Relaxed structures: P6322 BaAl2O4(0001) on P-4m2 HgCdTe2(100) [zincblende (110)]

5 cells of BaAl2O4(0001) on 4 of HgCdTe2(100), with [1-100] along [010]; the film is strained by +2.7% and +1.2% in the plane and −0.8% along its normal. The learned potential PET-MAD placed the film on the substrate, for up to three pairs of terminations. DFT then relaxed up to 6 Å on each side of the interface, with the rest of the substrate held and the rest of the film rigid, and the same atoms of each slab alone.

The interface (50 Al, 25 Ba, 20 Cd, 20 Hg, 100 O and 40 Te atoms), relaxed in r2SCAN+rVV10:
255
Lattice="-9.2178 0 0 -4.6089 -13.1103 0 0 0 57.6" pbc="T T F"
Te -11.525 -8.332 7.143
Te -6.916 -8.332 7.143
Te -6.916 -1.777 7.143
Te -2.307 -1.777 7.143
Hg -9.219 -7.005 7.941
Hg -4.61 -7.005 7.941
Hg -9.219 -0.45 7.941
Hg -4.61 -0.45 7.941
Cd -11.52 -9.752 9.583
Cd -6.911 -9.752 9.583
Cd -6.911 -3.197 9.583
Cd -2.302 -3.197 9.583
Te -9.216 -11.406 9.685
Te -4.607 -11.406 9.685
Te -9.216 -4.851 9.685
Te -4.607 -4.851 9.685
Te -11.522 -8.201 11.965
Te -6.913 -8.201 11.965
Hg -9.218 -6.555 11.965
Hg -4.609 -6.555 11.965
Te -6.913 -1.646 11.965
Te -2.304 -1.646 11.965
Hg -4.609 0 11.965
Hg 0 0 11.965
Te -9.218 -11.464 14.27
Te -4.609 -11.464 14.27
Cd -11.522 -9.833 14.27
Cd -6.913 -9.833 14.27
Te -9.218 -4.909 14.27
Te -4.609 -4.909 14.27
Cd -6.913 -3.278 14.27
Cd -2.304 -3.278 14.27
Te -11.522 -8.201 16.574
Te -6.913 -8.201 16.574
Hg -9.218 -6.555 16.574
Hg -4.609 -6.555 16.574
Te -6.913 -1.646 16.574
Te -2.304 -1.646 16.574
Hg -4.609 0 16.574
Hg 0 0 16.574
Te -9.218 -11.464 18.879
Te -4.609 -11.464 18.879
Cd -11.522 -9.833 18.879
Cd -6.913 -9.833 18.879
Te -9.218 -4.909 18.879
Te -4.609 -4.909 18.879
Cd -6.913 -3.278 18.879
Cd -2.304 -3.278 18.879
Te -11.522 -8.201 21.183
Te -6.913 -8.201 21.183
Hg -9.218 -6.555 21.183
Hg -4.609 -6.555 21.183
Te -6.913 -1.646 21.183
Te -2.304 -1.646 21.183
Hg -4.609 0 21.183
Hg 0 0 21.183
Te -9.218 -11.464 23.488
Te -4.609 -11.464 23.488
Cd -11.522 -9.833 23.488
Cd -6.913 -9.833 23.488
Te -9.218 -4.909 23.488
Te -4.609 -4.909 23.488
Cd -6.913 -3.278 23.488
Cd -2.304 -3.278 23.488
Hg -4.466 -6.916 25.494
Hg -9.531 -6.688 25.573
Hg -4.747 -0.199 25.615
Te -7.009 -8.084 25.71
Hg -0.035 -0.07 25.686
Te -2.325 -1.64 25.811
Te -7.036 -1.771 25.92
Te -11.519 -8.509 26.014
Te -4.493 -4.922 27.712
Te -9.225 -11.504 27.807
Cd -6.937 -9.939 27.791
Te -4.466 -11.241 27.86
Cd -7.043 -3.836 27.92
Te -9.436 -5.24 28.024
Cd -2.303 -3.288 28.108
Cd -11.274 -9.866 28.961
O -2.181 -1.858 29.946
O -6.663 -9.361 30.087
Al -5.022 -9.93 30.193
O -6.714 -4.066 30.198
Al -9.659 -12.404 30.31
O -3.645 -8.848 30.32
Al -9.658 -7.04 30.292
Al -5.096 -4.743 30.307
O -9.517 -8.796 30.387
O -11.263 -11.697 30.458
Al -9.793 -2.025 30.526
O -11.242 -6.46 30.565
O -4.902 -0.953 30.749
O -4.959 -6.335 30.934
O -8.681 -0.825 30.855
Al -8.111 -9.734 31.027
Al -3.484 -7.249 31.059
O -4.024 -3.687 31.147
O -9.452 -3.589 31.051
Al -3.563 -2.015 31.073
Al -12.716 -12.333 31.216
O -8.511 -11.433 31.153
O -8.427 -6.302 31.22
Al -8.034 -4.602 31.217
O -4.806 -11.177 31.348
O -2.989 -1.752 32.728
O -7.816 -9.484 32.754
O -3.233 -7.39 32.797
Ba -1.966 -4.654 32.77
O -7.495 -4.381 32.843
O -12.169 -12.455 32.854
Ba -6.554 -12.294 32.905
Ba -11.007 -9.844 32.884
Ba -6.432 -1.886 32.866
Ba -6.422 -7.094 32.952
Al -7.852 -9.726 34.51
Al -3.244 -7.169 34.534
Al -7.837 -4.503 34.547
Al -3.214 -1.89 34.498
Al -12.45 -12.394 34.56
O -12.574 -10.69 35.016
O -9.266 -10.692 35.014
O -6.313 -10.496 35.015
O -7.965 -8.068 35.016
O -4.657 -8.07 35.014
O -10.922 -7.874 35.015
O -9.266 -5.448 35.014
O -3.356 -5.446 35.016
O -6.313 -5.252 35.015
O -7.965 -2.824 35.016
O -4.657 -2.826 35.014
O -1.704 -2.63 35.015
O -9.266 -0.204 35.014
O -3.357 -0.202 35.016
O -6.313 -0.008 35.015
Al -9.388 -12.384 35.479
Al -4.779 -9.762 35.479
Al -9.388 -7.139 35.479
Al -4.779 -4.518 35.479
Al -9.388 -1.895 35.479
O -9.398 -12.387 37.214
Ba -6.319 -12.384 37.212
Ba -10.928 -9.762 37.212
O -4.789 -9.765 37.214
O -9.398 -7.143 37.214
Ba -6.319 -7.14 37.212
O -4.789 -4.521 37.214
Ba -1.71 -4.518 37.212
O -9.398 -1.899 37.214
Ba -6.319 -1.896 37.212
Al -9.387 -12.388 38.948
Al -4.778 -9.766 38.948
Al -9.387 -7.144 38.948
Al -4.778 -4.522 38.948
Al -9.387 -1.9 38.948
O -10.918 -11.652 39.415
O -7.966 -11.457 39.41
O -4.657 -11.458 39.413
O -6.309 -9.03 39.415
O -9.265 -8.836 39.413
O -3.357 -8.835 39.41
O -10.918 -6.408 39.415
O -7.966 -6.212 39.41
O -4.657 -6.214 39.413
O -6.309 -3.786 39.415
O -9.265 -3.592 39.413
O -3.357 -3.59 39.41
O -1.7 -1.164 39.415
O -7.966 -0.968 39.41
O -4.657 -0.97 39.413
Al -12.453 -12.387 39.877
Al -7.844 -9.765 39.877
Al -3.235 -7.143 39.877
Al -7.844 -4.521 39.877
Al -3.235 -1.899 39.877
O -12.447 -12.386 41.611
Ba -6.301 -12.386 41.611
Ba -10.91 -9.764 41.611
O -7.838 -9.764 41.611
Ba -6.301 -7.142 41.611
O -3.229 -7.142 41.611
O -7.838 -4.52 41.611
Ba -1.692 -4.52 41.611
Ba -6.301 -1.898 41.611
O -3.229 -1.898 41.611
Al -12.455 -12.383 43.345
Al -7.846 -9.761 43.345
Al -3.238 -7.139 43.345
Al -7.846 -4.516 43.345
Al -3.237 -1.895 43.345
O -12.574 -10.69 43.81
O -9.266 -10.692 43.808
O -6.313 -10.496 43.81
O -7.965 -8.068 43.81
O -4.657 -8.07 43.808
O -10.922 -7.874 43.81
O -9.266 -5.448 43.808
O -3.356 -5.446 43.81
O -6.313 -5.252 43.81
O -7.965 -2.824 43.81
O -4.657 -2.826 43.808
O -1.704 -2.63 43.81
O -9.266 -0.204 43.808
O -3.357 -0.202 43.81
O -6.313 -0.008 43.81
Al -9.388 -12.384 44.273
Al -4.779 -9.762 44.273
Al -9.388 -7.139 44.273
Al -4.779 -4.518 44.273
Al -9.388 -1.895 44.273
O -9.312 -12.356 46.011
Ba -6.395 -12.438 45.978
Ba -11.004 -9.816 45.978
O -4.703 -9.734 46.011
Ba -6.395 -7.194 45.978
O -9.312 -7.112 46.011
Ba -1.786 -4.572 45.978
O -4.703 -4.49 46.011
O -9.312 -1.868 46.011
Ba -6.395 -1.95 45.978
Al -9.542 -12.452 47.735
Al -4.933 -9.83 47.735
Al -9.542 -7.207 47.735
Al -4.933 -4.585 47.735
Al -9.542 -1.963 47.735
O -11.145 -11.76 48.005
O -6.536 -9.138 48.005
O -11.145 -6.516 48.005
O -6.536 -3.894 48.005
O -1.927 -1.272 48.005
O -4.857 -11.547 48.153
O -9.466 -8.925 48.153
O -4.857 -6.303 48.153
O -9.466 -3.68 48.153
O -4.857 -1.058 48.153
O -8.237 -11.515 48.46
O -3.628 -8.893 48.46
O -8.237 -6.271 48.46
O -3.628 -3.648 48.46
O -8.237 -1.026 48.46
Al -12.627 -12.397 48.768
Al -8.018 -9.775 48.768
Al -3.409 -7.153 48.768
Al -8.018 -4.531 48.768
Al -3.409 -1.909 48.768
Ba -6.503 -12.532 50.209
Ba -11.111 -9.91 50.209
Ba -6.503 -7.288 50.209
Ba -1.894 -4.666 50.209
Ba -6.503 -2.044 50.209
O -12.443 -12.079 50.46
O -7.834 -9.457 50.46
O -3.225 -6.835 50.46
O -7.834 -4.213 50.46
O -3.225 -1.591 50.46

The strained slab of P6322 BaAl2O4(0001) alone (50 Al, 25 Ba and 100 O atoms), relaxed in r2SCAN+rVV10:
175
Lattice="-9.2178 0 0 -4.6089 -13.1103 0 0 0 33.6" pbc="T T F"
Al -9.378 -12.415 6.817
Al -4.77 -9.793 6.814
Al -9.379 -7.171 6.814
Al -4.769 -4.549 6.818
Al -9.378 -1.927 6.815
O -10.899 -11.715 7.012
O -7.995 -11.475 7.032
O -4.622 -11.465 6.966
O -6.29 -9.093 7.009
O -3.387 -8.852 7.027
O -9.232 -8.842 6.966
O -10.899 -6.471 7.008
O -7.996 -6.231 7.029
O -4.623 -6.22 6.972
O -6.29 -3.849 7.012
O -9.232 -3.599 6.965
O -3.386 -3.609 7.03
O -1.681 -1.227 7.011
O -7.995 -0.986 7.028
O -4.622 -0.976 6.966
Al -12.447 -12.406 7.418
Al -7.838 -9.784 7.418
Al -3.229 -7.162 7.418
Al -7.838 -4.54 7.418
Al -3.229 -1.918 7.418
Ba -6.295 -12.401 9.149
Ba -10.906 -9.775 9.149
Ba -6.299 -7.157 9.148
Ba -1.686 -4.534 9.148
Ba -6.297 -1.91 9.149
O -12.457 -12.371 9.16
O -7.845 -9.743 9.16
O -3.232 -7.129 9.161
O -7.848 -4.503 9.16
O -3.236 -1.88 9.161
Al -12.456 -12.38 10.894
Al -7.847 -9.758 10.894
Al -3.238 -7.136 10.895
Al -7.847 -4.514 10.894
Al -3.238 -1.892 10.894
O -12.576 -10.687 11.36
O -9.267 -10.689 11.358
O -6.315 -10.493 11.36
O -7.967 -8.065 11.36
O -4.659 -8.067 11.358
O -10.924 -7.871 11.36
O -9.267 -5.445 11.358
O -3.358 -5.443 11.36
O -6.315 -5.249 11.36
O -7.967 -2.821 11.36
O -4.659 -2.823 11.358
O -1.706 -2.627 11.36
O -9.267 -0.201 11.358
O -3.358 -0.199 11.36
O -6.315 -0.005 11.36
Al -9.389 -12.381 11.824
Al -4.78 -9.759 11.824
Al -9.389 -7.136 11.824
Al -4.78 -4.514 11.824
Al -9.389 -1.892 11.824
O -9.4 -12.384 13.558
Ba -6.321 -12.382 13.557
Ba -10.93 -9.759 13.557
O -4.791 -9.762 13.558
O -9.4 -7.14 13.558
Ba -6.321 -7.137 13.557
O -4.791 -4.518 13.558
Ba -1.712 -4.515 13.557
O -9.4 -1.896 13.558
Ba -6.321 -1.893 13.557
Al -9.388 -12.385 15.292
Al -4.779 -9.763 15.292
Al -9.388 -7.141 15.292
Al -4.779 -4.519 15.292
Al -9.388 -1.897 15.292
O -10.92 -11.649 15.76
O -7.968 -11.454 15.755
O -4.658 -11.455 15.758
O -6.311 -9.027 15.76
O -9.267 -8.833 15.758
O -3.359 -8.832 15.755
O -10.92 -6.405 15.76
O -7.968 -6.209 15.755
O -4.658 -6.211 15.758
O -6.311 -3.783 15.76
O -9.267 -3.589 15.758
O -3.359 -3.587 15.755
O -1.702 -1.161 15.76
O -7.968 -0.965 15.755
O -4.658 -0.967 15.758
Al -12.454 -12.384 16.221
Al -7.845 -9.762 16.221
Al -3.236 -7.14 16.221
Al -7.845 -4.518 16.221
Al -3.236 -1.896 16.221
O -12.448 -12.383 17.955
Ba -6.303 -12.383 17.956
Ba -10.912 -9.761 17.956
O -7.839 -9.761 17.955
Ba -6.303 -7.139 17.956
O -3.231 -7.139 17.955
O -7.839 -4.517 17.955
Ba -1.694 -4.517 17.956
Ba -6.303 -1.895 17.956
O -3.23 -1.895 17.955
Al -12.457 -12.38 19.69
Al -7.848 -9.758 19.69
Al -3.239 -7.136 19.69
Al -7.848 -4.513 19.69
Al -3.239 -1.892 19.69
O -12.576 -10.687 20.155
O -9.267 -10.689 20.153
O -6.315 -10.493 20.154
O -7.967 -8.065 20.155
O -4.659 -8.067 20.153
O -10.924 -7.871 20.154
O -9.267 -5.445 20.153
O -3.358 -5.443 20.155
O -6.315 -5.249 20.154
O -7.967 -2.821 20.155
O -4.659 -2.823 20.153
O -1.706 -2.627 20.154
O -9.267 -0.201 20.153
O -3.358 -0.199 20.155
O -6.315 -0.005 20.154
Al -9.389 -12.381 20.618
Al -4.78 -9.759 20.618
Al -9.389 -7.136 20.618
Al -4.78 -4.514 20.618
Al -9.389 -1.892 20.618
Ba -6.396 -12.435 22.323
Ba -11.005 -9.813 22.323
Ba -6.396 -7.191 22.323
Ba -1.788 -4.569 22.323
Ba -6.396 -1.947 22.323
O -9.314 -12.353 22.356
O -4.705 -9.731 22.356
O -9.314 -7.109 22.356
O -4.705 -4.487 22.356
O -9.314 -1.865 22.356
Al -9.544 -12.449 24.08
Al -4.935 -9.827 24.08
Al -9.544 -7.205 24.08
Al -4.935 -4.582 24.08
Al -9.544 -1.96 24.08
O -11.147 -11.757 24.349
O -6.538 -9.135 24.349
O -11.147 -6.513 24.349
O -6.538 -3.891 24.349
O -1.929 -1.269 24.349
O -4.859 -11.544 24.498
O -9.468 -8.922 24.498
O -4.859 -6.3 24.498
O -9.468 -3.677 24.498
O -4.859 -1.055 24.498
O -8.239 -11.512 24.805
O -3.63 -8.89 24.805
O -8.239 -6.268 24.805
O -3.63 -3.646 24.805
O -8.239 -1.023 24.805
Al -12.628 -12.394 25.112
Al -8.02 -9.772 25.112
Al -3.411 -7.15 25.112
Al -8.02 -4.528 25.112
Al -3.411 -1.906 25.112
Ba -6.504 -12.529 26.554
Ba -11.113 -9.907 26.554
Ba -6.504 -7.285 26.554
Ba -1.895 -4.663 26.554
Ba -6.504 -2.041 26.554
O -12.444 -12.076 26.805
O -7.835 -9.454 26.805
O -3.227 -6.832 26.805
O -7.835 -4.21 26.805
O -3.227 -1.587 26.805

The interface (50 Al, 25 Ba, 20 Cd, 20 Hg, 100 O and 40 Te atoms), relaxed in r2SCAN+rVV10:
255
Lattice="-9.2178 0 0 -4.6089 -13.1103 0 0 0 57.6" pbc="T T F"
Te -11.525 -8.332 7.124
Te -6.916 -8.332 7.124
Te -6.916 -1.777 7.124
Te -2.307 -1.777 7.124
Hg -9.219 -7.005 7.923
Hg -4.61 -7.005 7.923
Hg -9.219 -0.45 7.923
Hg -4.61 -0.45 7.923
Cd -11.52 -9.752 9.565
Cd -6.911 -9.752 9.565
Cd -6.911 -3.197 9.565
Cd -2.302 -3.197 9.565
Te -9.216 -11.406 9.667
Te -4.607 -11.406 9.667
Te -9.216 -4.851 9.667
Te -4.607 -4.851 9.667
Te -11.522 -8.201 11.947
Te -6.913 -8.201 11.947
Hg -9.218 -6.555 11.947
Hg -4.609 -6.555 11.947
Te -6.913 -1.646 11.947
Te -2.304 -1.646 11.947
Hg -4.609 0 11.947
Hg 0 0 11.947
Te -9.218 -11.464 14.251
Te -4.609 -11.464 14.251
Cd -11.522 -9.833 14.251
Cd -6.913 -9.833 14.251
Te -9.218 -4.909 14.251
Te -4.609 -4.909 14.251
Cd -6.913 -3.278 14.251
Cd -2.304 -3.278 14.251
Te -11.522 -8.201 16.556
Te -6.913 -8.201 16.556
Hg -9.218 -6.555 16.556
Hg -4.609 -6.555 16.556
Te -6.913 -1.646 16.556
Te -2.304 -1.646 16.556
Hg -4.609 0 16.556
Hg 0 0 16.556
Te -9.218 -11.464 18.86
Te -4.609 -11.464 18.86
Cd -11.522 -9.833 18.86
Cd -6.913 -9.833 18.86
Te -9.218 -4.909 18.86
Te -4.609 -4.909 18.86
Cd -6.913 -3.278 18.86
Cd -2.304 -3.278 18.86
Te -11.522 -8.201 21.165
Te -6.913 -8.201 21.165
Hg -9.218 -6.555 21.165
Hg -4.609 -6.555 21.165
Te -6.913 -1.646 21.165
Te -2.304 -1.646 21.165
Hg -4.609 0 21.165
Hg 0 0 21.165
Te -9.218 -11.464 23.469
Te -4.609 -11.464 23.469
Cd -11.522 -9.833 23.469
Cd -6.913 -9.833 23.469
Te -9.218 -4.909 23.469
Te -4.609 -4.909 23.469
Cd -6.913 -3.278 23.469
Cd -2.304 -3.278 23.469
Hg -8.992 -6.783 25.526
Hg -0.159 -0.253 25.53
Te -11.47 -8.114 25.734
Hg -4.718 -6.692 25.693
Te -6.911 -1.573 25.695
Hg -9.166 -12.932 25.86
Te -6.864 -8.458 25.99
Te -2.419 -1.739 25.953
Cd -7.157 -3.868 27.174
Te -4.239 -11.287 27.464
Te -4.667 -4.794 27.861
Te -9.281 -5.356 28.084
Cd -11.402 -9.36 28.235
Te -9.441 -11.528 28.277
Cd -6.755 -10.942 28.348
Cd -2.183 -3.517 28.254
O -11.469 -8.711 30.284
O -2.057 -2.925 30.34
O -6.568 -10.761 30.506
Ba -8.281 -8.486 30.626
O -6.761 -1.193 30.635
O -6.636 -6.569 30.697
Ba -8.352 -3.273 30.728
Ba -4.144 -1.017 30.698
Ba -13.087 -11.417 30.807
Ba -4.103 -6.407 30.763
Al -2.291 -3.366 32.033
Al -11.497 -8.705 32.051
Al -6.914 -11.193 32.164
Al -6.89 -6.116 32.349
O -3.898 -4.069 32.327
Al -6.912 -0.888 32.334
O -8.467 -11.998 32.464
O -3.912 -9.293 32.453
O -11.385 -7.04 32.637
O -10.175 -4.379 32.618
O -5.583 -12.242 32.71
O -10.166 -9.648 32.694
O -6.8 -4.372 32.705
O -11.409 -12.28 32.755
O -8.472 -6.777 32.764
O -2.253 -1.776 32.822
O -8.504 -1.535 32.766
O -6.852 -9.584 32.925
O -5.541 -1.741 33.044
Al -9.96 -11.337 33.138
Al -10.024 -6.056 33.149
O -5.545 -6.94 33.157
Al -5.331 -3.493 33.187
Al -0.833 -0.818 33.205
Al -5.361 -8.695 33.266
O -9.837 -11.372 34.891
O -5.067 -8.925 34.949
Ba -8.486 -8.737 34.891
O -9.998 -6.057 34.904
O -5.155 -3.677 34.911
Ba -8.452 -3.493 34.9
O -0.725 -0.825 34.933
Ba -13.023 -11.37 34.979
Ba -3.754 -6.143 35.011
Ba -3.771 -0.877 34.959
Al -9.909 -11.387 36.653
Al -5.3 -8.765 36.653
Al -9.909 -6.143 36.653
Al -5.3 -3.521 36.653
Al -0.691 -0.899 36.653
O -10.028 -13.079 37.118
O -6.719 -13.078 37.116
O -8.376 -10.651 37.117
O -11.328 -10.456 37.116
O -5.419 -10.457 37.118
O -3.767 -8.029 37.117
O -10.028 -7.835 37.118
O -6.719 -7.833 37.116
O -8.376 -5.407 37.117
O -5.419 -5.213 37.118
O -2.11 -5.211 37.116
O -3.767 -2.785 37.117
O -10.028 -2.591 37.118
O -6.719 -2.589 37.116
O -8.376 -0.163 37.117
Al -6.841 -11.386 37.581
Al -11.45 -8.764 37.581
Al -6.841 -6.142 37.581
Al -2.232 -3.52 37.581
Al -6.841 -0.898 37.581
Ba -12.99 -11.385 39.314
O -6.851 -11.383 39.316
O -11.46 -8.761 39.316
Ba -8.381 -8.763 39.314
O -6.851 -6.139 39.316
Ba -3.772 -6.141 39.314
Ba -8.381 -3.519 39.314
O -2.243 -3.517 39.316
O -6.851 -0.894 39.316
Ba -3.772 -0.897 39.314
Al -6.84 -11.382 41.05
Al -11.449 -8.76 41.05
Al -6.84 -6.138 41.05
Al -2.231 -3.515 41.05
Al -6.84 -0.893 41.05
O -11.328 -12.312 41.516
O -5.42 -12.313 41.512
O -8.371 -12.118 41.518
O -10.028 -9.691 41.512
O -6.719 -9.69 41.516
O -3.762 -9.496 41.518
O -11.328 -7.068 41.516
O -5.42 -7.069 41.512
O -8.371 -6.874 41.518
O -10.028 -4.447 41.512
O -6.719 -4.446 41.516
O -3.762 -4.252 41.518
O -5.42 -1.825 41.512
O -2.11 -1.823 41.516
O -8.371 -1.629 41.518
Al -9.906 -11.382 41.979
Al -5.297 -8.76 41.979
Al -9.906 -6.138 41.979
Al -5.297 -3.516 41.979
Al -0.688 -0.894 41.979
Ba -12.972 -11.384 43.713
O -9.9 -11.384 43.713
Ba -8.363 -8.762 43.713
O -5.291 -8.762 43.713
O -9.9 -6.14 43.713
Ba -3.754 -6.14 43.713
Ba -8.363 -3.518 43.713
O -5.291 -3.518 43.713
Ba -3.754 -0.896 43.713
O -0.682 -0.896 43.713
Al -9.909 -11.387 45.447
Al -5.3 -8.765 45.447
Al -9.909 -6.143 45.447
Al -5.3 -3.521 45.447
Al -0.691 -0.899 45.447
O -10.028 -13.079 45.912
O -6.719 -13.078 45.91
O -8.376 -10.651 45.912
O -11.328 -10.456 45.91
O -5.419 -10.457 45.912
O -3.767 -8.029 45.912
O -10.028 -7.835 45.912
O -6.719 -7.833 45.91
O -8.376 -5.407 45.912
O -5.419 -5.213 45.912
O -2.11 -5.211 45.91
O -3.767 -2.785 45.912
O -10.028 -2.591 45.912
O -6.719 -2.589 45.91
O -8.376 -0.163 45.912
Al -6.841 -11.386 46.376
Al -11.45 -8.764 46.376
Al -6.841 -6.142 46.376
Al -2.232 -3.52 46.376
Al -6.841 -0.898 46.376
Ba -12.993 -11.385 48.136
O -6.852 -11.382 48.109
O -11.461 -8.76 48.109
Ba -8.384 -8.763 48.136
O -6.852 -6.138 48.109
Ba -3.775 -6.141 48.136
Ba -8.384 -3.519 48.136
O -2.244 -3.515 48.109
O -6.852 -0.893 48.109
Ba -3.775 -0.897 48.136
Al -6.843 -11.381 49.852
Al -11.452 -8.759 49.852
Al -6.843 -6.137 49.852
Al -2.235 -3.514 49.852
Al -6.843 -0.892 49.852
O -11.29 -12.323 50.276
O -5.448 -12.335 50.269
O -8.384 -12.08 50.268
O -10.057 -9.713 50.269
O -6.681 -9.701 50.276
O -3.775 -9.458 50.268
O -11.29 -7.079 50.276
O -5.448 -7.091 50.269
O -8.384 -6.836 50.268
O -10.057 -4.469 50.269
O -6.681 -4.457 50.276
O -3.775 -4.214 50.268
O -5.448 -1.847 50.269
O -2.072 -1.835 50.276
O -8.384 -1.592 50.268
Al -9.905 -11.38 50.474
Al -5.297 -8.758 50.474
Al -9.905 -6.136 50.474
Al -5.297 -3.514 50.474
Al -0.688 -0.892 50.474

The strained slab of P6322 BaAl2O4(0001) alone (50 Al, 25 Ba and 100 O atoms), relaxed in r2SCAN+rVV10:
175
Lattice="-9.2178 0 0 -4.6089 -13.1103 0 0 0 33.6" pbc="T T F"
O -7.352 -11.345 6.818
O -11.653 -8.812 6.792
O -7.299 -6.206 6.815
O -1.97 -4.091 6.823
O -6.556 -0.405 6.836
Ba -3.513 -6.234 7.007
Ba -8.517 -3.886 7.032
Ba -3.922 -0.608 7.024
Ba -12.702 -11.361 7.114
Ba -8.347 -8.805 7.067
Al -6.89 -11.401 8.495
Al -11.438 -8.792 8.513
Al -6.843 -6.212 8.496
Al -2.166 -3.622 8.494
Al -6.803 -0.875 8.502
O -5.434 -12.356 8.87
O -10.017 -9.772 8.928
O -5.367 -7.135 8.867
O -2.062 -1.891 8.881
O -8.352 -1.643 8.906
O -6.662 -9.733 9.039
O -11.225 -7.101 8.995
O -6.66 -4.523 9.021
O -5.417 -1.872 8.989
O -3.716 -4.285 9.061
O -8.342 -12.18 9.23
O -3.69 -9.527 9.199
O -9.951 -4.453 9.21
O -11.336 -12.375 9.28
O -8.286 -6.936 9.263
Al -0.676 -0.924 9.42
Al -5.265 -8.774 9.515
Al -5.267 -3.554 9.494
Al -9.893 -11.402 9.581
Al -9.845 -6.178 9.582
Ba -8.326 -3.501 11.242
O -5.287 -3.505 11.244
Ba -3.723 -0.955 11.245
O -0.689 -0.91 11.201
Ba -12.95 -11.387 11.291
O -9.904 -11.229 11.287
Ba -8.345 -8.78 11.316
O -5.332 -8.676 11.252
O -10.004 -6.213 11.287
Ba -3.72 -6.149 11.277
Al -9.914 -11.383 12.992
Al -5.305 -8.761 12.992
Al -9.914 -6.139 12.992
Al -5.305 -3.517 12.992
Al -0.696 -0.895 12.992
O -10.033 -13.075 13.457
O -6.724 -13.073 13.456
O -8.381 -10.647 13.457
O -11.333 -10.451 13.456
O -5.424 -10.453 13.457
O -3.772 -8.025 13.457
O -10.033 -7.831 13.457
O -6.724 -7.829 13.456
O -8.381 -5.403 13.457
O -5.424 -5.209 13.457
O -2.115 -5.207 13.456
O -3.772 -2.781 13.457
O -10.033 -2.587 13.457
O -6.724 -2.585 13.456
O -8.381 -0.159 13.457
Al -6.846 -11.382 13.921
Al -11.455 -8.76 13.921
Al -6.846 -6.138 13.921
Al -2.237 -3.516 13.921
Al -6.846 -0.894 13.921
Ba -12.995 -11.381 15.654
O -6.856 -11.379 15.655
O -11.465 -8.757 15.655
Ba -8.386 -8.759 15.654
O -6.856 -6.134 15.655
Ba -3.777 -6.137 15.654
Ba -8.386 -3.515 15.654
O -2.248 -3.512 15.655
O -6.856 -0.89 15.655
Ba -3.777 -0.893 15.654
Al -6.845 -11.377 17.39
Al -11.454 -8.755 17.39
Al -6.845 -6.133 17.39
Al -2.236 -3.511 17.39
Al -6.845 -0.889 17.39
O -11.333 -12.308 17.855
O -5.425 -12.309 17.852
O -8.376 -12.114 17.857
O -10.033 -9.687 17.852
O -6.724 -9.685 17.855
O -3.767 -9.491 17.857
O -11.333 -7.063 17.855
O -5.425 -7.065 17.852
O -8.376 -6.869 17.857
O -10.034 -4.443 17.852
O -6.724 -4.441 17.855
O -3.767 -4.247 17.857
O -5.425 -1.821 17.852
O -2.115 -1.819 17.855
O -8.376 -1.625 17.857
Al -9.911 -11.378 18.319
Al -5.302 -8.756 18.319
Al -9.911 -6.134 18.319
Al -5.302 -3.512 18.319
Al -0.693 -0.89 18.319
Ba -12.977 -11.38 20.053
O -9.905 -11.38 20.053
Ba -8.368 -8.758 20.053
O -5.296 -8.758 20.053
O -9.905 -6.136 20.053
Ba -3.759 -6.136 20.053
Ba -8.368 -3.514 20.053
O -5.296 -3.514 20.053
Ba -3.759 -0.891 20.053
O -0.687 -0.891 20.053
Al -9.914 -11.383 21.787
Al -5.305 -8.761 21.787
Al -9.914 -6.139 21.787
Al -5.305 -3.517 21.787
Al -0.696 -0.895 21.787
O -10.033 -13.075 22.252
O -6.724 -13.073 22.25
O -8.381 -10.647 22.251
O -11.333 -10.451 22.25
O -5.424 -10.453 22.252
O -3.772 -8.025 22.251
O -10.033 -7.831 22.252
O -6.724 -7.829 22.25
O -8.381 -5.403 22.251
O -5.424 -5.209 22.252
O -2.115 -5.207 22.25
O -3.772 -2.781 22.251
O -10.033 -2.587 22.252
O -6.724 -2.585 22.25
O -8.381 -0.159 22.251
Al -6.846 -11.382 22.715
Al -11.455 -8.76 22.715
Al -6.846 -6.138 22.715
Al -2.237 -3.516 22.715
Al -6.846 -0.894 22.715
O -6.857 -11.377 24.448
O -11.466 -8.755 24.448
O -6.857 -6.133 24.448
O -2.248 -3.511 24.448
O -6.857 -0.889 24.448
Ba -12.998 -11.381 24.475
Ba -8.389 -8.759 24.475
Ba -3.78 -6.137 24.475
Ba -8.389 -3.515 24.475
Ba -3.78 -0.893 24.475
Al -6.848 -11.377 26.192
Al -11.457 -8.754 26.192
Al -6.848 -6.132 26.192
Al -2.24 -3.51 26.192
Al -6.848 -0.888 26.192
O -11.295 -12.319 26.616
O -5.453 -12.331 26.609
O -8.389 -12.076 26.607
O -10.062 -9.709 26.609
O -6.686 -9.697 26.616
O -3.78 -9.454 26.607
O -11.295 -7.075 26.616
O -5.453 -7.086 26.609
O -8.389 -6.832 26.607
O -10.062 -4.464 26.609
O -6.686 -4.453 26.616
O -3.78 -4.21 26.607
O -5.453 -1.842 26.609
O -2.077 -1.831 26.616
O -8.389 -1.588 26.607
Al -9.911 -11.376 26.814
Al -5.302 -8.754 26.814
Al -9.911 -6.132 26.814
Al -5.302 -3.51 26.814
Al -0.693 -0.888 26.814
